Relaxed structures from a DFT study of these cases:
- tetrakis(ethylmethylamido)hafnium adsorbed on a full inhibitor layer of bis(dimethylamino)dimethylsilane (bound by SiMe2(NMe2)2 → SiC6H17N2* + ½ H2; 1.9 per nm²) on bare Ru(0001)
- the reaction Hf(NEtMe)4 → C12H31HfN4* + H* (by C-H scission; Hf(NEtMe)4 = tetrakis(ethylmethylamido)hafnium) at a full inhibitor layer of bis(dimethylamino)dimethylsilane (bound by SiMe2(NMe2)2 → SiC6H17N2* + ½ H2; 1.9 per nm²) on bare Ru(0001)
- the reaction Hf(NEtMe)4 → Hf(NEtMe)3* + NEtMe* (Hf(NEtMe)4 = tetrakis(ethylmethylamido)hafnium) at a full inhibitor layer of bis(dimethylamino)dimethylsilane (bound by SiMe2(NMe2)2 → SiC6H17N2* + ½ H2; 1.9 per nm²) on bare Ru(0001)
- the reaction [C6H17N2Si]* + Hf(NEtMe)4 → NEtMe* + [C6H17N2Si]Hf(NEtMe)3* (Hf(NEtMe)4 = tetrakis(ethylmethylamido)hafnium) at a full inhibitor layer of bis(dimethylamino)dimethylsilane (bound by SiMe2(NMe2)2 → SiC6H17N2* + ½ H2; 1.9 per nm²) on bare Ru(0001)
- tetrakis(ethylmethylamido)hafnium adsorbed on a full inhibitor layer of bis(dimethylamino)dimethylsilane (bound by SiMe2(NMe2)2 → SiC6H17N2* + ½ H2; 1.9 per nm²), less one molecule per cell, on bare Ru(0001)
- the reaction Hf(NEtMe)4 → C12H31HfN4* + H* (by C-H scission; Hf(NEtMe)4 = tetrakis(ethylmethylamido)hafnium) at a full inhibitor layer of bis(dimethylamino)dimethylsilane (bound by SiMe2(NMe2)2 → SiC6H17N2* + ½ H2; 1.9 per nm²), less one molecule per cell, on bare Ru(0001)
- the reaction Hf(NEtMe)4 → Hf(NEtMe)3* + NEtMe* (Hf(NEtMe)4 = tetrakis(ethylmethylamido)hafnium) at a full inhibitor layer of bis(dimethylamino)dimethylsilane (bound by SiMe2(NMe2)2 → SiC6H17N2* + ½ H2; 1.9 per nm²), less one molecule per cell, on bare Ru(0001)
- the reaction [C6H17N2Si]* + Hf(NEtMe)4 → NEtMe* + [C6H17N2Si]Hf(NEtMe)3* (Hf(NEtMe)4 = tetrakis(ethylmethylamido)hafnium) at a full inhibitor layer of bis(dimethylamino)dimethylsilane (bound by SiMe2(NMe2)2 → SiC6H17N2* + ½ H2; 1.9 per nm²), less one molecule per cell, on bare Ru(0001)

They can include metastable forms and reference structures, such as a clean host or a free molecule. Learned potentials proposed many of the starting structures, and made any amorphous part.

A slab (C30H83HfN10Ru100Si3), relaxed in r2SCAN+rVV10 with the first 50 atoms held:
227
Lattice="13.485 0 0 -6.7425 11.6784 0 0 0 32.5" pbc="T T F"
Ru 0 1.557 6
Ru 2.697 1.557 6
Ru 5.394 1.557 6
Ru 8.091 1.557 6
Ru 10.788 1.557 6
Ru -1.349 3.893 6
Ru 1.348 3.893 6
Ru 4.045 3.893 6
Ru 6.742 3.893 6
Ru 9.439 3.893 6
Ru -2.697 6.229 6
Ru 0 6.229 6
Ru 2.697 6.229 6
Ru 5.394 6.229 6
Ru 8.091 6.229 6
Ru -4.046 8.564 6
Ru -1.349 8.564 6
Ru 1.348 8.564 6
Ru 4.045 8.564 6
Ru 6.742 8.564 6
Ru -5.394 10.9 6
Ru -2.697 10.9 6
Ru 0 10.9 6
Ru 2.697 10.9 6
Ru 5.394 10.9 6
Ru 1.348 0.779 8.126
Ru 4.045 0.779 8.126
Ru 6.742 0.779 8.126
Ru 9.439 0.779 8.126
Ru 12.136 0.779 8.126
Ru 0 3.114 8.126
Ru 2.697 3.114 8.126
Ru 5.394 3.114 8.126
Ru 8.091 3.114 8.126
Ru 10.788 3.114 8.126
Ru -1.349 5.45 8.126
Ru 1.348 5.45 8.126
Ru 4.045 5.45 8.126
Ru 6.742 5.45 8.126
Ru 9.439 5.45 8.126
Ru -2.697 7.786 8.126
Ru 0 7.786 8.126
Ru 2.697 7.786 8.126
Ru 5.394 7.786 8.126
Ru 8.091 7.786 8.126
Ru -4.046 10.121 8.126
Ru -1.349 10.121 8.126
Ru 1.348 10.121 8.126
Ru 4.045 10.121 8.126
Ru 6.742 10.121 8.126
Ru 5.397 1.553 10.244
Ru 8.092 1.559 10.229
Ru 5.409 6.222 10.228
Ru -1.341 8.556 10.249
Ru 1.328 8.553 10.222
Ru 4.046 8.563 10.247
Ru 6.752 8.57 10.246
Ru -5.397 10.915 10.223
Ru 2.696 10.9 10.238
Ru 5.394 10.906 10.244
Ru -0.015 1.566 10.274
Ru 2.688 1.558 10.259
Ru 10.798 1.564 10.251
Ru -1.337 3.887 10.27
Ru 1.34 3.888 10.256
Ru 4.067 3.896 10.253
Ru 6.735 3.898 10.269
Ru 9.447 3.898 10.257
Ru -2.691 6.224 10.267
Ru -0.01 6.244 10.264
Ru 2.703 6.226 10.255
Ru 8.089 6.222 10.265
Ru -4.046 8.573 10.252
Ru -2.711 10.9 10.259
Ru -0.002 10.897 10.257
Ru 6.763 0.741 12.269
Ru 1.368 0.759 12.296
Ru 4.05 0.771 12.302
Ru 9.406 0.773 12.26
Ru 2.718 3.119 12.282
Ru 8.108 3.118 12.267
Ru 10.756 3.138 12.348
Ru 4.025 5.433 12.299
Ru -1.344 5.492 12.298
Ru 1.337 5.462 12.266
Ru 9.435 5.457 12.292
Ru -2.717 7.788 12.338
Ru 2.69 7.795 12.291
Ru 5.399 7.808 12.274
Ru 8.075 7.798 12.274
Ru 1.349 10.127 12.319
Ru 4.083 10.108 12.258
Ru 6.743 10.096 12.274
Ru -1.33 10.156 12.279
Ru 12.104 0.741 12.371
Ru 5.412 3.049 12.36
Ru 0.03 3.104 12.393
Ru 6.738 5.478 12.39
Ru 0.055 7.808 12.442
Ru -4.015 10.06 12.42
H -4.073 11.664 13.39
H 2.463 8.132 14.086
C 1.36 8.564 14.062
H 1.569 9.726 14.118
C 3.569 4.949 14.328
H -2.872 8.132 14.264
C -3.307 9.187 14.264
H 2.979 4.014 14.398
H 7.702 3.098 14.477
C 10.521 3.237 14.489
H 4.968 7.245 14.468
N 11.903 0.612 14.631
N 5.609 2.91 14.633
H 6.653 7.828 14.608
H -2.465 9.792 14.628
H 9.76 0.572 14.676
H 7.117 1.442 14.703
N -0.015 3.103 14.737
H -0.942 5.013 14.702
N 6.451 5.724 14.682
H 3.81 10.666 14.672
H 0.452 0.055 14.832
H 4.895 0.947 14.771
H 1.575 1.7 14.834
H 9.599 2.768 14.845
H 10.508 4.273 14.847
H 2.963 5.717 14.818
H 6.044 10.401 14.828
H 0.813 5.048 14.858
H 8.465 6.237 14.937
H 3.657 2.173 15.04
C 6.962 2.485 15.004
C 5.937 7.083 14.969
H -1.087 7.635 15.026
H -5.247 9.782 15.047
C 10.621 0.013 15.064
Si 5.161 4.567 15.133
C 4.694 1.92 15.236
Si 11.924 2.321 15.182
C -0.087 4.515 15.168
H -0.489 10.514 15.186
C 6.215 11.425 15.188
C 1.129 2.484 15.449
H 8.101 4.603 15.449
C 7.713 5.614 15.435
H 8.685 8.133 15.421
C -4.405 9.154 15.365
H 1.883 3.245 15.643
H 5.797 7.238 16.05
Si 1.364 8.5 15.971
H -3.005 11.317 15.992
H 7.139 2.57 16.089
C -1.098 7.384 16.09
H -1.59 6.416 16.196
H 3.817 8.73 16.205
C -0.219 10.705 16.231
H 3.811 11.644 16.161
H 4.859 1.839 16.32
H -0.171 4.601 16.26
H 3.327 7.039 16.334
H 6.192 11.416 16.285
H 6.562 0.111 16.37
H 0.834 2.07 16.42
H 7.578 5.958 16.47
N 1.077 10.125 16.533
H -4.661 11.571 16.543
H 9.942 5.776 16.591
N 0.263 7.317 16.58
H -1.716 8.129 16.615
C 3.061 8.057 16.618
N -3.974 9.571 16.694
C -3.737 11.002 16.743
H -1.025 10.321 16.875
C 5.09 4.554 17.014
C 11.86 2.231 17.076
H 10.815 2.146 17.387
H 4.252 3.939 17.353
H 4.922 5.561 17.402
H 12.405 1.396 17.524
H -1.238 3.148 17.528
H 5.999 4.172 17.488
C 10 5.417 17.619
H 9.312 4.559 17.714
H 3.121 8.119 17.707
H -3.363 11.302 17.725
H 8.363 0.017 17.806
H -2.468 5.027 17.761
H 5.647 9.651 17.802
C 1.575 10.597 17.809
C 0.327 6.889 17.963
H 2.583 10.228 18
H -0.151 5.907 18.078
H 7.15 10.519 18.161
H 1.361 6.795 18.299
Hf -4.323 8.452 18.375
N 9.668 6.468 18.547
C 6.462 9.754 18.537
H 5.399 7.388 18.554
H -0.197 7.575 18.649
N 7.163 8.499 18.732
H 0.936 10.306 18.66
H -1.785 9.335 18.861
H 6.819 6.477 19.057
C 6.297 7.43 19.193
H 6.022 10.146 19.465
H -1.944 10.872 19.694
C -2.142 9.79 19.802
H -2.333 4.46 19.947
C 9.595 5.983 19.922
N -3.57 9.547 19.915
H 8.796 5.226 20.008
H -1.763 6.091 20.313
C -2.588 5.391 20.456
H 9.294 6.818 20.571
C 5.861 7.559 20.65
H 5.301 8.48 20.824
H -0.237 9.392 20.755
H 5.219 6.723 20.935
C -1.301 9.246 20.953
H -5.275 10.074 20.99
H -1.484 8.179 21.091
C -4.191 10.181 21.054
H -3.958 11.257 21.091
H 6.733 7.564 21.309
H -2.676 5.171 21.522
H -1.536 9.755 21.889
H -3.875 9.749 22.013

A slab (C18H51N6Ru100Si3), relaxed in r2SCAN+rVV10 with the first 50 atoms held:
178
Lattice="13.485 0 0 -6.7425 11.6784 0 0 0 25" pbc="T T F"
Ru 0 1.557 6
Ru 2.697 1.557 6
Ru 5.394 1.557 6
Ru 8.091 1.557 6
Ru 10.788 1.557 6
Ru -1.349 3.893 6
Ru 1.348 3.893 6
Ru 4.045 3.893 6
Ru 6.742 3.893 6
Ru 9.439 3.893 6
Ru -2.697 6.229 6
Ru 0 6.229 6
Ru 2.697 6.229 6
Ru 5.394 6.229 6
Ru 8.091 6.229 6
Ru -4.046 8.564 6
Ru -1.349 8.564 6
Ru 1.348 8.564 6
Ru 4.045 8.564 6
Ru 6.742 8.564 6
Ru -5.394 10.9 6
Ru -2.697 10.9 6
Ru 0 10.9 6
Ru 2.697 10.9 6
Ru 5.394 10.9 6
Ru 1.348 0.779 8.126
Ru 4.045 0.779 8.126
Ru 6.742 0.779 8.126
Ru 9.439 0.779 8.126
Ru 12.136 0.779 8.126
Ru 0 3.114 8.126
Ru 2.697 3.114 8.126
Ru 5.394 3.114 8.126
Ru 8.091 3.114 8.126
Ru 10.788 3.114 8.126
Ru -1.349 5.45 8.126
Ru 1.348 5.45 8.126
Ru 4.045 5.45 8.126
Ru 6.742 5.45 8.126
Ru 9.439 5.45 8.126
Ru -2.697 7.786 8.126
Ru 0 7.786 8.126
Ru 2.697 7.786 8.126
Ru 5.394 7.786 8.126
Ru 8.091 7.786 8.126
Ru -4.046 10.121 8.126
Ru -1.349 10.121 8.126
Ru 1.348 10.121 8.126
Ru 4.045 10.121 8.126
Ru 6.742 10.121 8.126
Ru 2.692 1.557 10.245
Ru 8.091 1.56 10.232
Ru 5.403 6.218 10.25
Ru -1.345 8.565 10.24
Ru 1.33 8.557 10.227
Ru 6.747 8.566 10.247
Ru -5.395 10.905 10.242
Ru -2.698 10.905 10.249
Ru 2.692 10.902 10.243
Ru 5.393 10.903 10.246
Ru -0.01 1.556 10.269
Ru 5.394 1.562 10.254
Ru 10.8 1.561 10.255
Ru -1.347 3.885 10.257
Ru 1.345 3.887 10.25
Ru 4.058 3.891 10.265
Ru 6.731 3.904 10.274
Ru 9.445 3.893 10.254
Ru -2.697 6.226 10.252
Ru -0.006 6.236 10.251
Ru 2.703 6.225 10.267
Ru 8.089 6.228 10.259
Ru -4.044 8.567 10.251
Ru 4.042 8.562 10.26
Ru -0.003 10.902 10.253
Ru 6.751 0.75 12.278
Ru 1.386 0.755 12.282
Ru 4.036 0.751 12.298
Ru 9.401 0.771 12.265
Ru 2.691 3.095 12.274
Ru 8.106 3.114 12.267
Ru 1.345 5.444 12.27
Ru 4.022 5.448 12.348
Ru -1.356 5.493 12.285
Ru 9.451 5.475 12.287
Ru -2.689 7.789 12.298
Ru 2.67 7.8 12.309
Ru 5.393 7.819 12.277
Ru 8.134 7.828 12.281
Ru -4.047 10.128 12.305
Ru 1.333 10.126 12.326
Ru 4.065 10.104 12.27
Ru 6.754 10.1 12.284
Ru -1.388 10.153 12.289
Ru 12.125 0.732 12.379
Ru 0.011 3.118 12.376
Ru 5.401 3.08 12.38
Ru 10.75 3.128 12.357
Ru 6.773 5.496 12.39
Ru 0.005 7.802 12.389
C 1.158 8.547 14.056
H 2.222 8.11 14.184
H 1.356 9.695 14.165
H 7.728 2.967 14.484
C 10.535 3.151 14.511
C 3.851 5.43 14.494
H 5.469 7.511 14.497
N -0.036 3.2 14.648
H -1.886 8.29 14.636
H 9.856 0.513 14.676
N 12 0.583 14.653
H 6.957 1.397 14.739
N 5.624 3.027 14.658
H -1.072 5.074 14.691
H 0.69 5.187 14.707
N 6.738 5.787 14.679
H 7.208 7.847 14.708
H 3.927 10.617 14.682
H 4.643 1.169 14.839
H 2.016 3.346 14.821
H 3.727 6.455 14.85
H 0.559 0.027 14.898
H 1.439 1.694 14.924
H 9.632 2.644 14.858
H 10.491 4.179 14.886
H 2.973 4.889 14.85
H 8.777 6.221 14.904
H 6.158 10.378 14.87
C 6.924 2.456 15.025
C 6.387 7.187 15.012
H 3.617 2.574 15.13
C -0.163 4.609 15.085
C 3.977 11.645 15.073
Si 11.99 2.304 15.179
C 1.222 2.717 15.227
H 8.375 4.536 15.223
Si 5.375 4.732 15.185
C 6.313 11.402 15.232
C 4.605 2.166 15.297
C 8.032 5.553 15.353
H -2.59 6.851 15.383
H -1.076 10.499 15.394
C -2.028 7.772 15.592
Si 0.694 8.369 15.899
H 7.12 2.536 16.106
H 6.225 7.311 16.094
H -0.168 4.684 16.18
N -0.753 7.463 16.206
H -2.658 8.414 16.228
H 3.9 11.597 16.169
H 1.226 2.803 16.324
H 6.264 11.399 16.33
H 6.3 0.106 16.419
H 4.789 2.071 16.376
H 7.958 5.776 16.426
C -0.634 10.708 16.374
H 2.144 6.452 16.52
H 3.053 7.957 16.531
N 0.605 9.978 16.556
C 2.092 7.507 16.797
C 12.056 2.268 17.065
C 5.406 4.693 17.071
H -1.386 10.476 17.147
H 4.499 4.213 17.447
H -0.546 1.78 17.485
H 11.177 1.751 17.46
H -1.464 3.286 17.46
H 6.263 4.171 17.505
H 5.406 5.711 17.469
H -1.645 6.041 17.457
C -0.955 6.892 17.525
H 1.573 11.527 17.583
C 1.366 10.452 17.688
H 2.325 9.94 17.758
H 1.989 7.57 17.882
H -0.02 6.527 17.95
H -1.4 7.609 18.234
H 0.84 10.318 18.649

A slab (C18H51N6Ru100Si3), relaxed in r2SCAN+rVV10 with the first 50 atoms held:
178
Lattice="13.485 0 0 -6.7425 11.6784 0 0 0 25" pbc="T T F"
Ru 0 1.557 6
Ru 2.697 1.557 6
Ru 5.394 1.557 6
Ru 8.091 1.557 6
Ru 10.788 1.557 6
Ru -1.349 3.893 6
Ru 1.348 3.893 6
Ru 4.045 3.893 6
Ru 6.742 3.893 6
Ru 9.439 3.893 6
Ru -2.697 6.229 6
Ru 0 6.229 6
Ru 2.697 6.229 6
Ru 5.394 6.229 6
Ru 8.091 6.229 6
Ru -4.046 8.564 6
Ru -1.349 8.564 6
Ru 1.348 8.564 6
Ru 4.045 8.564 6
Ru 6.742 8.564 6
Ru -5.394 10.9 6
Ru -2.697 10.9 6
Ru 0 10.9 6
Ru 2.697 10.9 6
Ru 5.394 10.9 6
Ru 1.348 0.779 8.126
Ru 4.045 0.779 8.126
Ru 6.742 0.779 8.126
Ru 9.439 0.779 8.126
Ru 12.136 0.779 8.126
Ru 0 3.114 8.126
Ru 2.697 3.114 8.126
Ru 5.394 3.114 8.126
Ru 8.091 3.114 8.126
Ru 10.788 3.114 8.126
Ru -1.349 5.45 8.126
Ru 1.348 5.45 8.126
Ru 4.045 5.45 8.126
Ru 6.742 5.45 8.126
Ru 9.439 5.45 8.126
Ru -2.697 7.786 8.126
Ru 0 7.786 8.126
Ru 2.697 7.786 8.126
Ru 5.394 7.786 8.126
Ru 8.091 7.786 8.126
Ru -4.046 10.121 8.126
Ru -1.349 10.121 8.126
Ru 1.348 10.121 8.126
Ru 4.045 10.121 8.126
Ru 6.742 10.121 8.126
Ru 2.695 1.559 10.249
Ru 8.084 1.553 10.25
Ru -4.043 8.568 10.239
Ru -1.35 8.571 10.236
Ru 4.044 8.568 10.247
Ru 6.749 8.57 10.242
Ru -5.395 10.904 10.241
Ru -2.691 10.902 10.247
Ru -0.017 10.888 10.227
Ru 2.698 10.898 10.246
Ru 5.392 10.904 10.247
Ru -0.01 1.56 10.268
Ru 5.397 1.563 10.271
Ru 10.799 1.561 10.256
Ru -1.345 3.882 10.256
Ru 1.346 3.888 10.251
Ru 4.057 3.891 10.267
Ru 6.732 3.91 10.277
Ru 9.444 3.891 10.257
Ru -2.699 6.226 10.252
Ru -0.002 6.225 10.251
Ru 2.706 6.222 10.258
Ru 5.4 6.22 10.252
Ru 8.089 6.229 10.255
Ru 1.353 8.563 10.253
Ru 6.745 0.73 12.31
Ru 1.386 0.757 12.281
Ru 4.004 0.785 12.29
Ru 9.428 0.777 12.267
Ru 2.701 3.08 12.279
Ru 8.097 3.116 12.276
Ru -1.37 5.484 12.283
Ru 1.344 5.485 12.275
Ru 4.011 5.46 12.345
Ru 9.451 5.477 12.286
Ru 0.004 7.742 12.285
Ru -2.691 7.787 12.291
Ru 2.679 7.795 12.291
Ru 5.386 7.828 12.274
Ru 8.141 7.828 12.272
Ru -4.043 10.133 12.294
Ru 1.345 10.108 12.327
Ru 4.032 10.089 12.277
Ru 6.765 10.111 12.279
Ru 12.132 0.733 12.379
Ru 0.021 3.123 12.382
Ru 5.404 3.112 12.393
Ru 10.75 3.127 12.365
Ru 6.77 5.52 12.387
Ru -1.358 10.092 12.382
C -0.141 10.652 14.039
H 0.955 10.285 14.185
H 6.649 0.083 14.261
H 7.753 3.304 14.445
H 5.341 7.586 14.418
C 10.539 3.129 14.52
C 3.779 5.524 14.49
N 12.058 0.592 14.645
H 7.072 8.005 14.624
H 9.93 0.498 14.673
N -0.021 3.23 14.671
N 5.66 3.183 14.684
H -1.083 5.083 14.688
N 6.689 5.926 14.678
H 4.008 10.607 14.702
H 2.042 3.364 14.846
H 2.936 4.921 14.836
H 0.678 5.226 14.763
H 6.237 10.397 14.847
H 0.625 0.058 14.857
H 4.837 1.262 14.899
H 7.144 1.709 14.907
H 9.643 2.602 14.86
H 10.469 4.155 14.897
H 3.573 6.539 14.851
H 8.689 6.496 14.942
C 6.277 7.323 14.943
H -0.385 7.512 14.92
H -3.995 8.725 14.907
H 1.447 1.726 14.991
C 7.017 2.776 15.067
C -0.177 4.636 15.112
C 4.051 11.64 15.08
Si 12.013 2.311 15.186
H 3.707 2.57 15.224
Si 5.325 4.875 15.192
C 6.387 11.423 15.208
C 1.237 2.757 15.264
H 8.406 4.797 15.274
H -3.835 11.247 15.304
C 4.736 2.249 15.357
C 7.983 5.786 15.384
H -2.645 7.724 15.43
Si -0.808 9.87 15.641
H 1.014 8.208 15.728
C -3.273 8.566 15.726
C -0.078 8.153 15.756
H 1.426 11.661 15.875
H 6.091 7.49 16.016
N -2.49 9.753 15.974
H 7.236 2.995 16.122
H -0.219 4.708 16.209
C -3.329 10.904 16.224
H 3.977 11.609 16.176
H 6.357 11.417 16.306
H 4.967 2.168 16.428
H 1.238 2.871 16.358
H 7.869 6.013 16.453
H 4.005 0.048 16.626
H -3.838 8.281 16.628
H -0.378 7.669 16.691
N -0.227 10.906 16.923
C 1.114 11.446 16.895
H -4.103 10.65 16.962
C 12.072 2.255 17.072
C 5.338 4.86 17.078
H 1.856 10.757 17.334
H 4.445 4.352 17.45
H 7.911 0.705 17.466
H -0.54 1.748 17.489
H 11.183 1.751 17.459
H -1.431 3.269 17.478
H 6.208 4.376 17.53
H 5.297 5.883 17.463
H -1.65 10.217 18.302
C -0.645 10.638 18.288
H 0.029 9.93 18.797
H -0.648 11.564 18.877

A slab (C30H83HfN10Ru100Si3), relaxed in r2SCAN+rVV10 with the first 50 atoms held:
227
Lattice="13.485 0 0 -6.7425 11.6784 0 0 0 32.5" pbc="T T F"
Ru 0 1.557 6
Ru 2.697 1.557 6
Ru 5.394 1.557 6
Ru 8.091 1.557 6
Ru 10.788 1.557 6
Ru -1.349 3.893 6
Ru 1.348 3.893 6
Ru 4.045 3.893 6
Ru 6.742 3.893 6
Ru 9.439 3.893 6
Ru -2.697 6.229 6
Ru 0 6.229 6
Ru 2.697 6.229 6
Ru 5.394 6.229 6
Ru 8.091 6.229 6
Ru -4.046 8.564 6
Ru -1.349 8.564 6
Ru 1.348 8.564 6
Ru 4.045 8.564 6
Ru 6.742 8.564 6
Ru -5.394 10.9 6
Ru -2.697 10.9 6
Ru 0 10.9 6
Ru 2.697 10.9 6
Ru 5.394 10.9 6
Ru 1.348 0.779 8.126
Ru 4.045 0.779 8.126
Ru 6.742 0.779 8.126
Ru 9.439 0.779 8.126
Ru 12.136 0.779 8.126
Ru 0 3.114 8.126
Ru 2.697 3.114 8.126
Ru 5.394 3.114 8.126
Ru 8.091 3.114 8.126
Ru 10.788 3.114 8.126
Ru -1.349 5.45 8.126
Ru 1.348 5.45 8.126
Ru 4.045 5.45 8.126
Ru 6.742 5.45 8.126
Ru 9.439 5.45 8.126
Ru -2.697 7.786 8.126
Ru 0 7.786 8.126
Ru 2.697 7.786 8.126
Ru 5.394 7.786 8.126
Ru 8.091 7.786 8.126
Ru -4.046 10.121 8.126
Ru -1.349 10.121 8.126
Ru 1.348 10.121 8.126
Ru 4.045 10.121 8.126
Ru 6.742 10.121 8.126
Ru 2.696 1.561 10.246
Ru 8.086 1.553 10.248
Ru -2.701 6.225 10.245
Ru 0.002 6.226 10.249
Ru -4.045 8.566 10.244
Ru -1.353 8.566 10.237
Ru 1.351 8.564 10.246
Ru 6.747 8.573 10.24
Ru -5.399 10.903 10.246
Ru -2.701 10.902 10.238
Ru -0.023 10.884 10.249
Ru 2.692 10.889 10.244
Ru -0.013 1.558 10.271
Ru 5.39 1.559 10.253
Ru 10.798 1.561 10.253
Ru -1.346 3.876 10.257
Ru 1.349 3.893 10.254
Ru 4.063 3.896 10.275
Ru 6.736 3.904 10.267
Ru 9.445 3.89 10.253
Ru 2.708 6.234 10.27
Ru 5.397 6.216 10.252
Ru 8.09 6.23 10.256
Ru 4.042 8.557 10.258
Ru 5.392 10.91 10.257
Ru 1.371 0.739 12.282
Ru 6.748 0.745 12.274
Ru 4.009 0.78 12.28
Ru 9.421 0.772 12.271
Ru 2.721 3.08 12.273
Ru 8.108 3.112 12.267
Ru -1.339 5.48 12.274
Ru 1.33 5.466 12.275
Ru 9.447 5.482 12.281
Ru -0.022 7.747 12.267
Ru -2.691 7.776 12.292
Ru 5.414 7.814 12.271
Ru 8.132 7.83 12.275
Ru -4.049 10.125 12.299
Ru 1.314 10.146 12.302
Ru 4.064 10.111 12.263
Ru 6.754 10.117 12.289
Ru 12.111 0.75 12.399
Ru 0.035 3.124 12.376
Ru 5.425 3.078 12.393
Ru 10.768 3.159 12.361
Ru 4.028 5.425 12.359
Ru 6.784 5.495 12.378
Ru 2.685 7.817 12.406
Ru -1.361 10.108 12.374
C -0.469 10.463 14.286
H 7.904 3.168 14.408
H 5.31 7.35 14.384
H 0.594 10.097 14.356
H 9.695 1.141 14.456
C 10.722 3.492 14.506
C 3.884 5.198 14.504
N 2.622 8.107 14.518
H -0.399 11.547 14.498
H 1.247 1.254 14.626
H 6.997 7.932 14.615
N 11.772 0.742 14.716
H 2.189 2.721 14.732
N 5.815 3.023 14.691
N 0.129 3.05 14.671
N 6.76 5.83 14.664
H 1.064 6.771 14.659
H 4.326 9.203 14.657
H 3.366 11.105 14.675
H 7.316 1.537 14.782
H 3.153 4.434 14.783
H -2.598 4.545 14.766
H 1.23 4.822 14.836
H 4.809 1.164 14.906
H 3.54 6.131 14.942
H 8.744 6.473 14.897
C 6.253 7.192 14.934
H -4.057 9.534 14.907
H 5.855 10.483 14.878
C 10.353 0.439 14.997
C 7.179 2.596 15.01
H 9.765 3.213 14.954
H -0.514 5.047 15.009
H -2.8 7.853 15.038
C 1.275 2.243 15.093
H -1.145 7.324 15.088
Si 12.024 2.443 15.201
Si 5.477 4.704 15.198
H 0.71 8.374 15.232
C 3.467 8.8 15.187
C 0.321 4.391 15.258
H 8.508 4.772 15.278
C 1.462 7.589 15.261
H -4.552 11.17 15.262
C 4.901 2.123 15.424
C 8.06 5.754 15.362
C 5.837 11.419 15.446
H 3.909 2.56 15.492
H 0.122 0.062 15.563
C -1.872 7.941 15.615
C -4.121 10.268 15.715
Si -1.372 9.742 15.782
H 6.034 7.353 16.002
H 10.128 0.525 16.073
H 7.423 2.76 16.072
H 1.331 2.141 16.189
H 1.156 11.111 16.177
H 3.367 8.988 16.253
N -2.827 10.536 16.295
H 5.274 1.953 16.441
H 0.437 4.329 16.35
H 7.945 6.01 16.425
H 5.412 11.233 16.442
H -4.836 9.886 16.464
H -2.059 7.507 16.605
C 1.676 7.162 16.701
H 2.431 6.376 16.773
H 3.339 0.733 17.073
C 12.072 2.41 17.092
C 5.549 4.705 17.087
H 0.728 6.774 17.082
N -0.265 9.9 17.126
C 0.871 10.787 17.177
H 1.969 7.988 17.352
C -2.906 11.48 17.381
H -0.56 1.865 17.509
H 11.166 1.938 17.48
H -1.392 3.426 17.493
H 4.689 4.171 17.497
H 6.452 4.25 17.505
H 5.496 5.735 17.456
H 1.743 10.292 17.634
H 4.831 0.056 17.749
H 4.674 8.108 17.72
H 7.412 0.014 17.781
H -3.487 11.075 18.226
H -1.506 8.774 18.388
C -0.611 9.396 18.436
H 5.026 11.065 18.615
H -5.088 9.147 18.691
H 3.398 5.926 18.767
H 7.016 10.221 18.815
H 10.218 0.14 18.908
H 0.205 8.79 18.858
H 7.84 6.018 19.002
H 9.194 7.132 19.215
H -0.812 10.209 19.153
C 7.616 9.498 19.376
C 4.298 11.281 19.408
H 1.254 4.959 19.478
Hf 4.793 8.3 19.558
C 8.443 6.545 19.745
C 3.232 5.753 19.839
H 1.28 6.687 19.853
N 6.789 8.414 19.871
N 3.795 10.02 19.935
H 12.052 1.429 19.979
H 3.669 4.764 20.052
C 1.729 5.722 20.097
H -5.374 10.04 20.196
H 1.812 10.691 20.201
C 11.694 0.509 20.446
H 8.966 5.804 20.354
N 3.949 6.78 20.577
C 7.549 7.42 20.62
C 2.609 10.178 20.757
H 12.542 0.001 20.911
H 1.503 5.493 21.14
H 2.229 9.199 21.057
H 10.991 0.787 21.233
H 6.844 6.774 21.155
H 8.16 7.922 21.387
H 2.8 10.755 21.671
C 4.02 6.58 22.006
H 4.488 5.617 22.259
H 3.035 6.607 22.489
H 4.623 7.37 22.467
